Relaxed surfaces of B8Ti5Hg (P-6m2)

Miller indices refer to the conventional cell with roughly a = 3.0 Å, c = 35.0 Å. A slab's termination, or an adsorbate's site, needn't be the most stable one. Unless it was free, the lattice is the bulk crystal's, which may come from another functional.

A (0001) slab (16 B, 2 Hg and 10 Ti atoms), relaxed in r2SCAN with the first 20 atoms held:
28
Lattice="3.0354 0 0 -1.5177 2.6287 0 0 0 47.3421" pbc="T T F"
Ti 0 1.752 12.884
B 0 0 14.496
B 1.518 0.876 14.498
Ti 0 1.752 16.111
B 0 0 17.715
B 1.518 0.876 17.715
Ti 0 1.752 19.322
B 0 0 20.931
B 1.518 0.876 20.931
Ti 0 1.752 22.541
B 0 0 24.148
B 1.518 0.876 24.148
Ti 0 1.752 25.751
B 0 0 27.367
B 1.518 0.876 27.365
Ti 0 1.752 28.979
B 0 0 30.602
B 1.518 0.876 30.592
Ti 0 1.752 32.128
Hg 1.518 0.876 34.513
Hg 1.518 0.876 7.353
Ti 0 1.752 9.733
B 0 0 11.259
B 1.518 0.876 11.267
Ti 0 0 36.908
B 0 1.752 38.441
B 1.518 0.876 38.452
Ti 0 0 39.978

A (0001) slab (16 B, 2 Hg and 10 Ti atoms), relaxed in r2SCAN with the first 20 atoms held:
28
Lattice="3.0354 0 0 -1.5177 2.6287 0 0 0 47.3515" pbc="T T F"
B 0 0 12.111
B 1.518 0.876 12.113
Ti 0 1.752 13.726
B 0 0 15.33
B 1.518 0.876 15.33
Ti 0 1.752 16.936
B 0 0 18.546
B 1.518 0.876 18.546
Ti 0 1.752 20.156
B 0 0 21.763
B 1.518 0.876 21.762
Ti 0 1.752 23.366
B 0 0 24.981
B 1.518 0.876 24.98
Ti 0 1.752 26.594
B 0 0 28.217
B 1.518 0.876 28.206
Ti 0 1.752 29.742
Hg 1.518 0.876 32.128
Ti 0 0 34.522
Ti 0 1.752 7.353
B 0 0 8.879
B 1.518 0.876 8.88
Ti 0 1.752 10.499
B 1.518 0.876 36.063
B 0 1.752 36.061
Ti 0 0 37.596
Hg 1.518 0.876 39.991
